Relaxed surfaces of Sr2MoO4 (I4/mmm)

Miller indices refer to the conventional cell with roughly a = 3.9 Å, c = 13.0 Å. A slab's termination, or an adsorbate's site, needn't be the most stable one. Unless it was free, the lattice is the bulk crystal's, which may come from another functional.

A (001) slab (4 Mo, 16 O and 8 Sr atoms), relaxed in RPBE:
28
Lattice="3.9587 0 0 0 8.019 0 0 0 26.1667" pbc="T T F"
O 0 0 7.715
O 0 4.01 7.715
Sr 1.979 2.004 7.923
Sr 1.979 6.013 7.923
Mo 0 0 9.795
O 1.979 0 9.804
O 0 2.005 9.795
Mo 0 4.009 9.795
O 1.979 4.009 9.804
O 0 6.014 9.795
Sr 1.979 2.004 11.769
Sr 1.979 6.013 11.769
O 0 4.008 11.94
O 0 8.018 11.94
O 1.979 2 14.227
O 1.979 6.009 14.227
Sr 0 4.004 14.398
Sr 0 8.014 14.398
O 0 1.998 16.362
Mo 1.979 1.998 16.371
O 1.979 4.003 16.372
O 0 6.008 16.362
Mo 1.979 6.008 16.371
O 1.979 8.013 16.372
Sr 0 4.004 18.244
Sr 0 8.014 18.244
O 1.979 1.998 18.452
O 1.979 6.008 18.452

A (001) slab with H added as an adsorbate (1 H, 8 Mo, 32 O and 16 Sr atoms, net moment 0.1 μB), relaxed in RPBE with the first 36 atoms held:
57
Lattice="7.9173 0 0 0 8.019 0 0 0 26.1667" pbc="T T F"
O 0 0 6.465
O 3.959 0 6.465
O 0 4.01 6.465
O 3.959 4.01 6.465
Sr 1.979 2.004 6.673
Sr 5.938 2.004 6.673
Sr 1.979 6.013 6.673
Sr 5.938 6.013 6.673
Mo 0 0 8.545
Mo 3.959 0 8.545
O 0 2.005 8.545
O 3.959 2.005 8.545
Mo 0 4.009 8.545
Mo 3.959 4.009 8.545
O 0 6.014 8.545
O 3.959 6.014 8.545
O 1.979 0 8.554
O 5.938 0 8.554
O 1.979 4.009 8.554
O 5.938 4.009 8.554
Sr 1.979 2.004 10.519
Sr 5.938 2.004 10.519
Sr 1.979 6.013 10.519
Sr 5.938 6.013 10.519
O 0 4.008 10.69
O 3.959 4.008 10.69
O 0 8.018 10.69
O 3.959 8.018 10.69
O 1.979 2 12.977
O 5.938 2 12.977
O 1.979 6.009 12.977
O 5.938 6.009 12.977
Sr 0 4.004 13.148
Sr 3.959 4.004 13.148
Sr 0 8.014 13.148
Sr 3.959 8.014 13.148
O 3.956 2.054 15.036
O 5.988 4.006 14.957
O 3.955 5.954 15.035
Mo 1.991 1.987 15.1
Mo 5.936 2.007 15.092
O 7.915 1.972 15.096
O 1.947 4.004 15.057
Mo 1.991 6.021 15.1
Mo 5.936 6.003 15.091
O 7.916 6.037 15.095
O 1.999 8.014 15.096
O 5.899 8.012 15.186
Sr 3.891 4.004 16.972
Sr 7.869 4.003 16.984
O 5.848 2.234 17.087
O 5.849 5.778 17.082
O 1.956 2.093 17.152
O 1.955 5.914 17.152
Sr 0.578 8.013 17.301
Sr 4.838 8.018 17.523
H 6.735 8.011 18.98

A (001) slab (8 Mo, 32 O and 16 Sr atoms), relaxed in RPBE with the first 36 atoms held:
56
Lattice="7.9173 0 0 0 8.019 0 0 0 26.1667" pbc="T T F"
O 0 0 6.465
O 3.959 0 6.465
O 0 4.01 6.465
O 3.959 4.01 6.465
Sr 1.979 2.004 6.673
Sr 5.938 2.004 6.673
Sr 1.979 6.013 6.673
Sr 5.938 6.013 6.673
Mo 0 0 8.545
Mo 3.959 0 8.545
O 0 2.005 8.545
O 3.959 2.005 8.545
Mo 0 4.009 8.545
Mo 3.959 4.009 8.545
O 0 6.014 8.545
O 3.959 6.014 8.545
O 1.979 0 8.554
O 5.938 0 8.554
O 1.979 4.009 8.554
O 5.938 4.009 8.554
Sr 1.979 2.004 10.519
Sr 5.938 2.004 10.519
Sr 1.979 6.013 10.519
Sr 5.938 6.013 10.519
O 0 4.008 10.69
O 3.959 4.008 10.69
O 0 8.018 10.69
O 3.959 8.018 10.69
O 1.979 2 12.977
O 5.938 2 12.977
O 1.979 6.009 12.977
O 5.938 6.009 12.977
Sr 0 4.004 13.148
Sr 3.959 4.004 13.148
Sr 0 8.014 13.148
Sr 3.959 8.014 13.148
O 0.002 1.98 15.133
Mo 1.977 1.999 15.116
O 3.96 2.017 15.08
Mo 5.944 1.999 15.116
O 1.963 4.004 15.115
O 5.957 4.004 15.116
O 0.001 6.027 15.08
Mo 1.985 6.008 15.117
O 3.96 5.991 15.134
Mo 5.935 6.009 15.116
O 1.999 8.014 15.117
O 5.921 8.013 15.115
Sr 3.971 0.041 16.984
Sr 3.969 3.956 16.981
Sr 0.008 4.051 16.983
Sr 0.007 7.967 16.981
O 2.041 2.001 17.189
O 5.874 1.999 17.193
O 1.912 6.008 17.191
O 6 6.01 17.191

A (001) slab with O added as an adsorbate (8 Mo, 33 O and 16 Sr atoms, net moment 3.7 μB), relaxed in RPBE with the first 36 atoms held:
57
Lattice="7.9173 0 0 0 8.019 0 0 0 26.1667" pbc="T T F"
O 0 0 6.465
O 3.959 0 6.465
O 0 4.01 6.465
O 3.959 4.01 6.465
Sr 1.979 2.004 6.673
Sr 5.938 2.004 6.673
Sr 1.979 6.013 6.673
Sr 5.938 6.013 6.673
Mo 0 0 8.545
Mo 3.959 0 8.545
O 0 2.005 8.545
O 3.959 2.005 8.545
Mo 0 4.009 8.545
Mo 3.959 4.009 8.545
O 0 6.014 8.545
O 3.959 6.014 8.545
O 1.979 0 8.554
O 5.938 0 8.554
O 1.979 4.009 8.554
O 5.938 4.009 8.554
Sr 1.979 2.004 10.519
Sr 5.938 2.004 10.519
Sr 1.979 6.013 10.519
Sr 5.938 6.013 10.519
O 0 4.008 10.69
O 3.959 4.008 10.69
O 0 8.018 10.69
O 3.959 8.018 10.69
O 1.979 2 12.977
O 5.938 2 12.977
O 1.979 6.009 12.977
O 5.938 6.009 12.977
Sr 0 4.004 13.148
Sr 3.959 4.004 13.148
Sr 0 8.014 13.148
Sr 3.959 8.014 13.148
O 5.938 4.004 14.813
O 1.979 4.004 15.022
Mo 1.979 1.956 15.111
O 3.96 1.998 15.053
Mo 5.938 2.011 15.072
O 7.916 1.998 15.053
O 3.959 6.011 15.053
Mo 5.938 5.999 15.073
O 7.917 6.011 15.053
Mo 1.979 6.053 15.112
O 1.979 8.014 15.104
O 5.938 8.014 15.177
O 5.938 2.356 16.946
O 5.938 5.652 16.946
Sr 0.058 4.004 16.964
Sr 3.901 4.004 16.964
O 1.979 2.143 17.107
O 1.979 5.865 17.107
Sr 4.164 8.016 17.442
Sr 7.712 8.016 17.442
O 5.938 8.015 18.727

A (001) slab with O added as an adsorbate (8 Mo, 33 O and 16 Sr atoms, net moment 0.6 μB), relaxed in RPBE with the first 36 atoms held:
57
Lattice="7.9173 0 0 0 8.019 0 0 0 26.1667" pbc="T T F"
O 0 0 6.465
O 3.959 0 6.465
O 0 4.01 6.465
O 3.959 4.01 6.465
Sr 1.979 2.004 6.673
Sr 5.938 2.004 6.673
Sr 1.979 6.013 6.673
Sr 5.938 6.013 6.673
Mo 0 0 8.545
Mo 3.959 0 8.545
O 0 2.005 8.545
O 3.959 2.005 8.545
Mo 0 4.009 8.545
Mo 3.959 4.009 8.545
O 0 6.014 8.545
O 3.959 6.014 8.545
O 1.979 0 8.554
O 5.938 0 8.554
O 1.979 4.009 8.554
O 5.938 4.009 8.554
Sr 1.979 2.004 10.519
Sr 5.938 2.004 10.519
Sr 1.979 6.013 10.519
Sr 5.938 6.013 10.519
O 0 4.008 10.69
O 3.959 4.008 10.69
O 0 8.018 10.69
O 3.959 8.018 10.69
O 1.979 2 12.977
O 5.938 2 12.977
O 1.979 6.009 12.977
O 5.938 6.009 12.977
Sr 0 4.004 13.148
Sr 3.959 4.004 13.148
Sr 0 8.014 13.148
Sr 3.959 8.014 13.148
O 3.968 1.98 14.892
O 3.954 6.029 14.887
O 1.988 8.004 14.878
O 5.906 0.005 15.017
Mo 1.978 1.982 15.046
O 5.931 3.992 15.007
Mo 1.977 6.025 15.041
Mo 5.933 2.035 15.107
O 2.019 4.019 15.099
Mo 5.93 5.976 15.101
O 7.906 2.016 15.159
O 0.007 5.993 15.154
Sr 4.022 8.013 16.891
O 2.254 1.764 17.022
O 5.693 1.984 17.019
O 5.679 6.024 17.04
O 2.235 6.236 16.977
Sr 3.192 3.999 17.482
Sr 0.078 2.097 17.935
Sr 0.05 5.93 17.928
O 1.016 4.021 18.629

A (001) slab with CO added as an adsorbate (1 C, 8 Mo, 33 O and 16 Sr atoms, net moment 0.1 μB), relaxed in RPBE with the first 36 atoms held:
58
Lattice="7.9173 0 0 0 8.019 0 0 0 26.1667" pbc="T T F"
O 0 0 6.465
O 3.959 0 6.465
O 0 4.01 6.465
O 3.959 4.01 6.465
Sr 1.979 2.004 6.673
Sr 5.938 2.004 6.673
Sr 1.979 6.013 6.673
Sr 5.938 6.013 6.673
Mo 0 0 8.545
Mo 3.959 0 8.545
O 0 2.005 8.545
O 3.959 2.005 8.545
Mo 0 4.009 8.545
Mo 3.959 4.009 8.545
O 0 6.014 8.545
O 3.959 6.014 8.545
O 1.979 0 8.554
O 5.938 0 8.554
O 1.979 4.009 8.554
O 5.938 4.009 8.554
Sr 1.979 2.004 10.519
Sr 5.938 2.004 10.519
Sr 1.979 6.013 10.519
Sr 5.938 6.013 10.519
O 0 4.008 10.69
O 3.959 4.008 10.69
O 0 8.018 10.69
O 3.959 8.018 10.69
O 1.979 2 12.977
O 5.938 2 12.977
O 1.979 6.009 12.977
O 5.938 6.009 12.977
Sr 0 4.004 13.148
Sr 3.959 4.004 13.148
Sr 0 8.014 13.148
Sr 3.959 8.014 13.148
O 1.901 3.984 15.014
Mo 1.965 5.985 15.032
O 7.911 6.096 15.002
O 0.002 1.913 15.126
Mo 1.988 1.998 15.111
Mo 5.932 1.996 15.084
O 3.96 2.074 15.078
O 6.009 4.005 15.081
Mo 5.937 6.009 15.142
O 2.048 8.016 15.132
O 5.852 8.005 15.136
O 3.96 5.914 15.186
Sr 7.791 3.835 17.028
Sr 0.027 7.987 17.033
Sr 4.043 0.305 17.146
O 2.049 2.078 17.134
Sr 3.981 4.051 17.1
O 6.138 5.945 17.103
O 5.907 2.045 17.231
O 1.677 5.522 17.339
C 2.172 6.53 18.118
O 3.287 6.254 18.679

A (001) slab with CO added as an adsorbate (1 C, 8 Mo, 33 O and 16 Sr atoms, net moment 0.1 μB), relaxed in RPBE with the first 36 atoms held:
58
Lattice="7.9173 0 0 0 8.019 0 0 0 26.1667" pbc="T T F"
O 0 0 6.465
O 3.959 0 6.465
O 0 4.01 6.465
O 3.959 4.01 6.465
Sr 1.979 2.004 6.673
Sr 5.938 2.004 6.673
Sr 1.979 6.013 6.673
Sr 5.938 6.013 6.673
Mo 0 0 8.545
Mo 3.959 0 8.545
O 0 2.005 8.545
O 3.959 2.005 8.545
Mo 0 4.009 8.545
Mo 3.959 4.009 8.545
O 0 6.014 8.545
O 3.959 6.014 8.545
O 1.979 0 8.554
O 5.938 0 8.554
O 1.979 4.009 8.554
O 5.938 4.009 8.554
Sr 1.979 2.004 10.519
Sr 5.938 2.004 10.519
Sr 1.979 6.013 10.519
Sr 5.938 6.013 10.519
O 0 4.008 10.69
O 3.959 4.008 10.69
O 0 8.018 10.69
O 3.959 8.018 10.69
O 1.979 2 12.977
O 5.938 2 12.977
O 1.979 6.009 12.977
O 5.938 6.009 12.977
Sr 0 4.004 13.148
Sr 3.959 4.004 13.148
Sr 0 8.014 13.148
Sr 3.959 8.014 13.148
O 1.849 4.002 15.027
O 3.978 5.887 15.009
Mo 2 5.999 15.029
O 0.005 1.878 15.139
Mo 1.971 2.007 15.124
Mo 5.94 1.994 15.085
O 3.957 2.12 15.06
O 6.062 4.009 15.134
Mo 5.936 6.021 15.131
O 5.828 8.015 15.096
O 7.915 6.121 15.152
O 2.106 8.018 15.16
Sr 4.125 3.901 17.022
Sr 0.048 3.976 17.045
Sr 3.795 0.114 17.13
O 2.079 2.164 17.126
O 5.851 6.058 17.12
Sr 7.557 0.064 17.161
O 5.89 1.985 17.235
O 2.464 5.751 17.354
C 1.435 6.168 18.151
O 1.644 7.298 18.711

A (001) slab with CO added as an adsorbate (1 C, 8 Mo, 33 O and 16 Sr atoms), relaxed in RPBE with the first 36 atoms held:
58
Lattice="7.9173 0 0 0 8.019 0 0 0 26.1667" pbc="T T F"
O 0 0 6.465
O 3.959 0 6.465
O 0 4.01 6.465
O 3.959 4.01 6.465
Sr 1.979 2.004 6.673
Sr 5.938 2.004 6.673
Sr 1.979 6.013 6.673
Sr 5.938 6.013 6.673
Mo 0 0 8.545
Mo 3.959 0 8.545
O 0 2.005 8.545
O 3.959 2.005 8.545
Mo 0 4.009 8.545
Mo 3.959 4.009 8.545
O 0 6.014 8.545
O 3.959 6.014 8.545
O 1.979 0 8.554
O 5.938 0 8.554
O 1.979 4.009 8.554
O 5.938 4.009 8.554
Sr 1.979 2.004 10.519
Sr 5.938 2.004 10.519
Sr 1.979 6.013 10.519
Sr 5.938 6.013 10.519
O 0 4.008 10.69
O 3.959 4.008 10.69
O 0 8.018 10.69
O 3.959 8.018 10.69
O 1.979 2 12.977
O 5.938 2 12.977
O 1.979 6.009 12.977
O 5.938 6.009 12.977
Sr 0 4.004 13.148
Sr 3.959 4.004 13.148
Sr 0 8.014 13.148
Sr 3.959 8.014 13.148
O 1.979 3.987 15.012
Mo 1.979 5.989 15.049
O 0 1.997 15.106
Mo 1.979 2.001 15.107
O 3.958 1.997 15.106
Mo 5.938 1.999 15.092
O 5.938 4.008 15.12
O 3.961 6.005 15.117
O 7.915 6.005 15.117
O 5.938 8.011 15.117
Mo 5.938 6.013 15.152
O 1.979 8.013 15.16
Sr 3.987 0.131 17.066
Sr 7.889 0.131 17.066
O 1.979 2.085 17.13
Sr 3.993 3.934 17.051
Sr 7.883 3.934 17.051
O 5.938 1.995 17.22
O 1.979 5.61 17.239
O 5.938 6.003 17.157
C 1.979 6.507 18.376
O 1.979 5.923 19.464
